Relaxed structures from a DFT study of CH2CHCH adsorbed on Al-terminated RuAl(100)

They can include metastable forms and reference structures, such as a clean host or a free molecule. Learned potentials proposed many of the starting structures, and made any amorphous part.

A slab (Al48C3H4Ru36), relaxed in rev-vdW-DF2 with the first 48 atoms held:
91
Lattice="10.7907 0 0 -4.1503 9.9606 0 0 0 25" pbc="T T F"
Al 0 0 6
Al 4.15 0.83 6
Al 8.3 1.66 6
Al 1.66 2.49 6
Al 5.81 3.32 6
Al -0.83 4.15 6
Al 3.32 4.98 6
Al 7.471 5.81 6
Al 0.83 6.64 6
Al 4.98 7.471 6
Al -1.66 8.3 6
Al 2.49 9.131 6
Ru 2.075 0.415 7.496
Ru 6.225 1.245 7.496
Ru -0.415 2.075 7.496
Ru 3.735 2.905 7.496
Ru 7.886 3.735 7.496
Ru 1.245 4.565 7.496
Ru 5.395 5.395 7.496
Ru -1.245 6.225 7.496
Ru 2.905 7.056 7.496
Ru 7.055 7.886 7.496
Ru 0.415 8.716 7.496
Ru 4.565 9.546 7.496
Al 0 0 8.993
Al 4.15 0.83 8.993
Al 8.3 1.66 8.993
Al 1.66 2.49 8.993
Al 5.81 3.32 8.993
Al -0.83 4.15 8.993
Al 3.32 4.98 8.993
Al 7.471 5.81 8.993
Al 0.83 6.64 8.993
Al 4.98 7.471 8.993
Al -1.66 8.3 8.993
Al 2.49 9.131 8.993
Ru 2.075 0.415 10.489
Ru 6.225 1.245 10.489
Ru -0.415 2.075 10.489
Ru 3.735 2.905 10.489
Ru 7.886 3.735 10.489
Ru 1.245 4.565 10.489
Ru 5.395 5.395 10.489
Ru -1.245 6.225 10.489
Ru 2.905 7.056 10.489
Ru 7.055 7.886 10.489
Ru 0.415 8.716 10.489
Ru 4.565 9.546 10.489
Al 4.124 0.817 11.972
Al 8.329 1.667 11.954
Al 1.657 2.488 11.964
Al 5.816 3.346 11.978
Al -0.848 4.152 11.974
Al 3.322 5.013 11.98
Al 7.459 5.803 11.985
Al 0.835 6.656 11.982
Al 4.983 7.441 11.991
Al -1.651 8.308 11.981
Al 2.492 9.097 11.978
Al -4.145 9.955 11.976
Ru 6.234 1.233 13.389
Ru -0.405 2.079 13.512
Ru 3.745 2.918 13.464
Ru 1.232 4.575 13.52
Ru -1.25 6.228 13.528
Ru 7.062 7.879 13.533
Ru 4.552 9.527 13.522
Ru 2.087 0.423 13.558
Ru 7.845 3.721 13.574
Ru 5.398 5.333 13.611
Ru 2.901 7.09 13.575
Ru 0.436 8.755 13.564
Al 8.289 1.64 14.733
Al 10.775 0.002 14.785
Al 1.685 2.505 14.774
Al -0.847 4.141 14.788
Al 3.301 4.977 14.791
Al 7.472 5.807 14.825
Al 0.825 6.667 14.799
Al 4.985 7.455 14.805
Al -1.636 8.313 14.805
Al 4.202 0.899 14.873
Al 5.788 3.141 15.048
Al 2.475 9.222 15.019
C 5.064 2.075 16.662
C 2.378 9.936 16.995
H 7.475 0.537 17.083
H 4.146 2.511 17.095
C 5.355 0.828 17.213
H 2.408 9.098 17.707
H 4.591 0.392 17.878

A slab (Al48C3H4Ru36), relaxed in rev-vdW-DF2 with the first 48 atoms held:
91
Lattice="10.7907 0 0 -4.1503 9.9606 0 0 0 25" pbc="T T F"
Al 0 0 6
Al 4.15 0.83 6
Al 8.3 1.66 6
Al 1.66 2.49 6
Al 5.81 3.32 6
Al -0.83 4.15 6
Al 3.32 4.98 6
Al 7.471 5.81 6
Al 0.83 6.64 6
Al 4.98 7.471 6
Al -1.66 8.3 6
Al 2.49 9.131 6
Ru 2.075 0.415 7.496
Ru 6.225 1.245 7.496
Ru -0.415 2.075 7.496
Ru 3.735 2.905 7.496
Ru 7.886 3.735 7.496
Ru 1.245 4.565 7.496
Ru 5.395 5.395 7.496
Ru -1.245 6.225 7.496
Ru 2.905 7.056 7.496
Ru 7.055 7.886 7.496
Ru 0.415 8.716 7.496
Ru 4.565 9.546 7.496
Al 0 0 8.993
Al 4.15 0.83 8.993
Al 8.3 1.66 8.993
Al 1.66 2.49 8.993
Al 5.81 3.32 8.993
Al -0.83 4.15 8.993
Al 3.32 4.98 8.993
Al 7.471 5.81 8.993
Al 0.83 6.64 8.993
Al 4.98 7.471 8.993
Al -1.66 8.3 8.993
Al 2.49 9.131 8.993
Ru 2.075 0.415 10.489
Ru 6.225 1.245 10.489
Ru -0.415 2.075 10.489
Ru 3.735 2.905 10.489
Ru 7.886 3.735 10.489
Ru 1.245 4.565 10.489
Ru 5.395 5.395 10.489
Ru -1.245 6.225 10.489
Ru 2.905 7.056 10.489
Ru 7.055 7.886 10.489
Ru 0.415 8.716 10.489
Ru 4.565 9.546 10.489
Al 0.001 0.001 11.989
Al 4.142 0.826 11.973
Al 8.3 1.656 11.975
Al 1.657 2.486 11.97
Al 5.811 3.332 11.973
Al -0.831 4.141 11.973
Al 3.324 4.986 11.972
Al 7.471 5.812 11.975
Al 0.841 6.646 11.973
Al 4.978 7.467 11.988
Al -1.664 8.298 11.975
Al 2.491 9.132 11.976
Ru 2.049 0.408 13.534
Ru 6.215 1.255 13.53
Ru -0.411 2.048 13.534
Ru 3.733 2.907 13.517
Ru 7.886 3.732 13.53
Ru 1.248 4.564 13.517
Ru 5.391 5.425 13.54
Ru -1.232 6.219 13.53
Ru 2.934 7.063 13.54
Ru 7.028 7.899 13.517
Ru 0.412 8.715 13.53
Ru 4.589 9.526 13.517
Al 4.123 0.826 14.79
Al 8.31 1.627 14.787
Al 1.656 2.483 14.791
Al 5.805 3.347 14.791
Al -0.824 4.124 14.79
Al 3.324 4.987 14.796
Al 7.469 5.836 14.779
Al 0.857 6.646 14.791
Al -1.695 8.297 14.787
Al 2.514 9.139 14.779
Al 5 7.501 15.088
Al 6.626 9.938 15.069
C 6.515 9.768 17.038
C 5.096 7.641 17.098
H 5.503 6.689 17.501
H 4.06 7.659 17.502
H 0.371 0.554 17.681
C 5.862 8.788 17.704
H 5.872 8.803 18.808

A slab (Al48C3H4Ru36), relaxed in rev-vdW-DF2 with the first 48 atoms held:
91
Lattice="10.7907 0 0 -4.1503 9.9606 0 0 0 25" pbc="T T F"
Al 0 0 6
Al 4.15 0.83 6
Al 8.3 1.66 6
Al 1.66 2.49 6
Al 5.81 3.32 6
Al -0.83 4.15 6
Al 3.32 4.98 6
Al 7.471 5.81 6
Al 0.83 6.64 6
Al 4.98 7.471 6
Al -1.66 8.3 6
Al 2.49 9.131 6
Ru 2.075 0.415 7.496
Ru 6.225 1.245 7.496
Ru -0.415 2.075 7.496
Ru 3.735 2.905 7.496
Ru 7.886 3.735 7.496
Ru 1.245 4.565 7.496
Ru 5.395 5.395 7.496
Ru -1.245 6.225 7.496
Ru 2.905 7.056 7.496
Ru 7.055 7.886 7.496
Ru 0.415 8.716 7.496
Ru 4.565 9.546 7.496
Al 0 0 8.993
Al 4.15 0.83 8.993
Al 8.3 1.66 8.993
Al 1.66 2.49 8.993
Al 5.81 3.32 8.993
Al -0.83 4.15 8.993
Al 3.32 4.98 8.993
Al 7.471 5.81 8.993
Al 0.83 6.64 8.993
Al 4.98 7.471 8.993
Al -1.66 8.3 8.993
Al 2.49 9.131 8.993
Ru 2.075 0.415 10.489
Ru 6.225 1.245 10.489
Ru -0.415 2.075 10.489
Ru 3.735 2.905 10.489
Ru 7.886 3.735 10.489
Ru 1.245 4.565 10.489
Ru 5.395 5.395 10.489
Ru -1.245 6.225 10.489
Ru 2.905 7.056 10.489
Ru 7.055 7.886 10.489
Ru 0.415 8.716 10.489
Ru 4.565 9.546 10.489
Al 4.138 0.834 11.982
Al 8.289 1.653 11.975
Al 1.671 2.469 12.001
Al 5.801 3.314 11.973
Al -0.832 4.153 11.965
Al 3.32 4.976 11.966
Al 7.47 5.818 11.967
Al 0.833 6.629 11.963
Al 4.982 7.479 11.969
Al -1.666 8.314 11.995
Al 2.511 9.14 11.972
Al -4.131 9.959 11.999
Ru 6.212 1.244 13.543
Ru -0.407 2.067 13.486
Ru 3.715 2.901 13.541
Ru 7.872 3.74 13.524
Ru 1.248 4.555 13.513
Ru 5.392 5.397 13.509
Ru -1.246 6.223 13.518
Ru 2.916 7.056 13.517
Ru 7.054 7.91 13.519
Ru 0.43 8.71 13.475
Ru 2.095 0.409 13.571
Ru 4.59 9.553 13.555
Al 4.123 0.829 14.848
Al 8.323 1.671 14.784
Al 5.783 3.323 14.794
Al -0.823 4.13 14.764
Al 3.313 4.976 14.789
Al 7.462 5.836 14.779
Al 0.832 6.639 14.771
Al 5.002 7.474 14.796
Al 2.48 9.128 14.785
Al -1.649 8.216 14.908
Al 0.006 0.03 15.031
Al 1.625 2.531 15.023
C -1.779 9.865 15.938
H 3.335 0.115 16.535
C 1.145 0.435 16.672
C 1.283 1.944 16.91
H 0.375 2.399 17.349
H 2.125 2.158 17.602
H -3.186 9.822 17.603
